Relaxed structures: Pnnm CuSe2(010) on P63/mmc Ru(10-11)

4 cells of CuSe2(010) on 6 of Ru(10-11), with [10-1] along [01-1-1]; the film is strained by +4.9% and +0.4% in the plane and −3.0% along its normal. The learned potential PET-MAD placed the film on the substrate, for up to three pairs of terminations. DFT then relaxed up to 6 Å on each side of the interface, with the rest of the substrate held and the rest of the film rigid, and the same atoms of each slab alone.

The interface (16 Cu, 72 Ru and 32 Se atoms), relaxed in r2SCAN+rVV10:
120
Lattice="-4.0487 4.8653 0 -8.0975 -9.7305 0 0 0 38.4" pbc="T T F"
Ru -10.798 -5.038 7.652
Ru -8.099 -5.038 7.652
Ru -5.4 -5.038 7.652
Ru -6.749 -0.173 7.652
Ru -4.05 -0.173 7.652
Ru -1.351 -0.173 7.652
Ru -9.447 -7.259 7.936
Ru -6.748 -7.259 7.936
Ru -8.098 -2.393 7.936
Ru -5.398 -2.393 7.936
Ru -2.699 -2.393 7.936
Ru -4.049 2.472 7.936
Ru -8.1 -8.813 9.608
Ru -9.449 -3.947 9.608
Ru -6.75 -3.947 9.608
Ru -4.051 -3.947 9.608
Ru -5.4 0.918 9.608
Ru -2.701 0.918 9.608
Ru -10.797 -6.187 9.912
Ru -8.098 -6.187 9.912
Ru -5.399 -6.187 9.912
Ru -6.748 -1.321 9.912
Ru -4.049 -1.321 9.912
Ru -1.35 -1.321 9.912
Ru -9.448 -7.674 11.661
Ru -6.749 -7.674 11.661
Ru -8.098 -2.809 11.661
Ru -5.399 -2.809 11.661
Ru -2.7 -2.809 11.661
Ru -4.049 2.057 11.661
Ru -9.448 -5.054 11.998
Ru -6.748 -5.054 11.998
Ru -8.098 -0.189 11.998
Ru -5.399 -0.188 11.998
Ru -2.7 -0.189 11.998
Ru -4.049 4.677 11.998
Ru -8.096 -6.542 13.692
Ru -9.449 -1.676 13.7
Ru -6.743 -1.677 13.709
Ru -4.057 -1.693 13.703
Ru -5.398 3.174 13.693
Ru -2.7 3.181 13.676
Ru -10.791 -3.933 14.02
Ru -8.098 -3.929 14.033
Ru -5.401 -3.927 14.031
Ru -6.751 0.945 14.027
Ru -4.049 0.925 14.017
Ru -1.354 0.936 14.01
Ru -8.099 -0.534 15.731
Ru -2.69 -0.541 15.727
Ru -4.049 4.357 15.729
Ru -9.46 -5.405 15.751
Ru -6.739 -5.387 15.761
Ru -5.405 -0.512 15.769
Ru -2.718 2.077 16.03
Ru -8.089 -7.642 16.087
Ru -9.427 -2.798 16.084
Ru -6.743 -2.786 16.129
Ru -4.046 -2.777 16.138
Ru -5.402 2.086 16.106
Ru -4.018 0.584 17.739
Ru -1.354 0.576 17.705
Ru -10.812 -4.282 17.784
Ru -8.128 -4.34 17.842
Ru -5.387 -4.296 17.823
Ru -6.758 0.552 17.831
Ru -9.483 -6.584 17.994
Ru -6.76 -6.56 18.034
Ru -8.141 -1.692 18.085
Ru -5.325 -1.666 18.124
Ru -2.721 -1.663 18.07
Ru -3.99 3.191 18.076
Se -5.294 1.734 19.508
Se -6.739 -3.038 19.559
Se -0.163 0.104 19.747
Cu -9.51 -3.059 19.773
Se -8.17 -5.851 19.855
Se -4.114 -4.88 19.85
Se -3.936 -1.22 20.219
Cu -2.224 0.249 21.213
Cu -3.114 -3.148 21.3
Cu -9.612 -5.772 21.822
Se -10.369 -3.558 21.82
Se -3.152 2.329 21.784
Se -6.87 -2.432 23.189
Se -6.025 1.075 23.216
Se -1.107 -0.215 23.274
Se -7.881 -6.074 23.44
Cu -5.974 -4.599 24.11
Cu -4.992 -1.071 24.098
Cu -3.969 2.542 24.056
Cu -10.793 -3.34 24.196
Se -3.915 -3.279 24.505
Se -8.701 -1.894 24.587
Se -2.929 0.301 24.688
Se -9.764 -5.567 24.813
Se -7.868 -8.105 26.36
Se -6.856 -4.456 26.36
Se -5.844 -0.807 26.36
Se -4.831 2.842 26.36
Cu -8.955 -5.907 27.101
Cu -7.943 -2.258 27.101
Cu -1.87 0.174 27.101
Cu -6.931 1.391 27.101
Se -4.976 -4.905 27.689
Se -10.037 -3.689 27.689
Se -3.964 -1.256 27.689
Se -2.952 2.393 27.689
Se -8.145 -6.109 29.579
Se -7.133 -2.46 29.579
Se -1.06 -0.028 29.579
Se -6.121 1.189 29.579
Cu -5.919 -4.695 29.902
Cu -10.979 -3.478 29.902
Cu -4.906 -1.046 29.902
Cu -3.894 2.603 29.902
Se -10.129 -5.63 30.798
Se -4.056 -3.197 30.798
Se -9.117 -1.981 30.798
Se -3.044 0.452 30.798

The strained slab of Pnnm CuSe2(010) alone (16 Cu and 32 Se atoms), relaxed in r2SCAN+rVV10:
48
Lattice="-4.0487 4.8653 0 -8.0975 -9.7305 0 0 0 24" pbc="T T F"
Se -8.127 -8.059 6.785
Se -7.116 -4.411 6.785
Se -6.103 -0.762 6.786
Se -5.09 2.887 6.786
Cu -8.969 -5.901 7.647
Cu -2.894 -3.468 7.647
Cu -7.956 -2.252 7.647
Cu -1.881 0.181 7.647
Se -5.111 -4.878 7.992
Se -10.171 -3.661 7.992
Se -4.098 -1.229 7.993
Se -3.086 2.42 7.993
Se -8.004 -6.109 9.873
Se -6.992 -2.46 9.873
Se -0.918 -0.027 9.873
Se -5.979 1.189 9.873
Cu -5.905 -4.673 10.472
Cu -10.966 -3.456 10.473
Cu -4.892 -1.024 10.473
Cu -3.88 2.625 10.473
Se -9.88 -5.665 11.194
Se -3.807 -3.232 11.194
Se -8.868 -2.016 11.194
Se -2.795 0.417 11.194
Se -7.86 -8.097 12.818
Se -6.848 -4.448 12.818
Se -5.836 -0.799 12.818
Se -4.824 2.85 12.818
Cu -8.947 -5.9 13.559
Cu -7.935 -2.251 13.559
Cu -1.862 0.182 13.559
Cu -6.923 1.398 13.559
Se -4.968 -4.897 14.147
Se -10.029 -3.681 14.147
Se -3.956 -1.248 14.147
Se -2.944 2.401 14.147
Se -8.137 -6.102 16.038
Se -7.125 -2.453 16.038
Se -1.052 -0.02 16.038
Se -6.113 1.196 16.038
Cu -5.911 -4.687 16.36
Cu -10.972 -3.471 16.36
Cu -4.899 -1.038 16.36
Cu -3.886 2.611 16.36
Se -10.121 -5.622 17.257
Se -4.048 -3.19 17.257
Se -9.109 -1.973 17.257
Se -3.036 0.459 17.257
